Relaxed point defects in KAgZrS3 (Cmcm)

Each is one defect in a periodic cell, named by the atoms that it adds and removes. Nearby atoms may have rearranged, and its site needn't be the most stable one. Unless it was free, the lattice is the bulk crystal's, which may come from another functional.

One S vacancy (Ag10K10S29Zr10), relaxed in r2SCAN+rVV10:
59
Lattice="0 0 10.0809 -9.5605 -7.0037 0 19.121 0 0" pbc="T T T"
Zr -1.922 -6.979 0.003
Zr 1.922 -6.979 0.003
Zr 3.799 -0.047 0.015
Zr 15.322 -0.047 0.015
S 5.755 -1.757 0.329
S 13.366 -1.757 0.329
S 9.56 -1.737 0.322
S -1.955 -1.75 0.45
S 1.955 -1.75 0.45
S -5.867 -6.157 2.52
S 5.867 -6.157 2.52
S -1.935 -6.098 2.52
S 1.935 -6.098 2.52
K -3.838 -3.603 2.52
K 0 -3.551 2.52
K 3.838 -3.603 2.52
K 7.687 -3.627 2.52
K 11.434 -3.627 2.52
Ag 5.663 -0.689 2.52
Ag 9.56 -0.693 2.52
Ag 13.458 -0.689 2.52
Ag 1.326 -0.283 2.52
Ag 17.795 -0.283 2.52
S -1.955 -1.75 4.59
S 1.955 -1.75 4.59
S 5.755 -1.757 4.712
S 13.366 -1.757 4.712
S 9.56 -1.737 4.719
Zr -1.922 -6.979 5.037
Zr 1.922 -6.979 5.037
Zr 3.799 -0.047 5.026
Zr 15.322 -0.047 5.026
Zr 0 -0.136 5.171
S -3.86 -5.253 5.347
S 3.86 -5.253 5.347
S 7.729 -5.301 5.341
S 11.392 -5.301 5.341
S 0 -5.23 5.354
Ag -7.721 -6.295 7.561
Ag -3.88 -6.272 7.561
Ag 0 -6.261 7.561
Ag 3.88 -6.272 7.561
Ag 7.721 -6.295 7.561
K -1.97 -3.43 7.561
K 1.97 -3.43 7.561
K 5.762 -3.377 7.561
K 13.359 -3.377 7.561
K 9.56 -3.348 7.561
S 0 -1.07 7.561
S 3.788 -0.903 7.561
S 7.634 -0.863 7.561
S 11.487 -0.863 7.561
S 15.333 -0.903 7.561
S -3.86 -5.253 9.774
S 3.86 -5.253 9.774
S 7.729 -5.301 9.78
S 11.392 -5.301 9.78
S 0 -5.23 9.767
Zr 0 -0.136 9.95
